Relaxed surfaces of Hf2N2Te (P-3m1)

Miller indices refer to the conventional cell with roughly a = 3.7 Å, c = 6.9 Å. A slab's termination, or an adsorbate's site, needn't be the most stable one. Unless it was free, the lattice is the bulk crystal's, which may come from another functional.

A (0001) slab (4 Hf, 4 N and 2 Te atoms), relaxed in r2SCAN with the first 3 atoms held:
10
Lattice="3.6612 0 0 -1.8306 3.1707 0 0 0 26.8338" pbc="T T F"
Te 0 0 12.291
Hf 0 2.114 14.543
N 1.831 1.057 14.931
Hf 0 2.114 7.694
N 1.831 1.057 7.788
N 0 2.114 9.709
Hf 1.831 1.057 10.158
N 0 2.114 16.64
Hf 1.831 1.057 17.134
Te 0 0 19.369
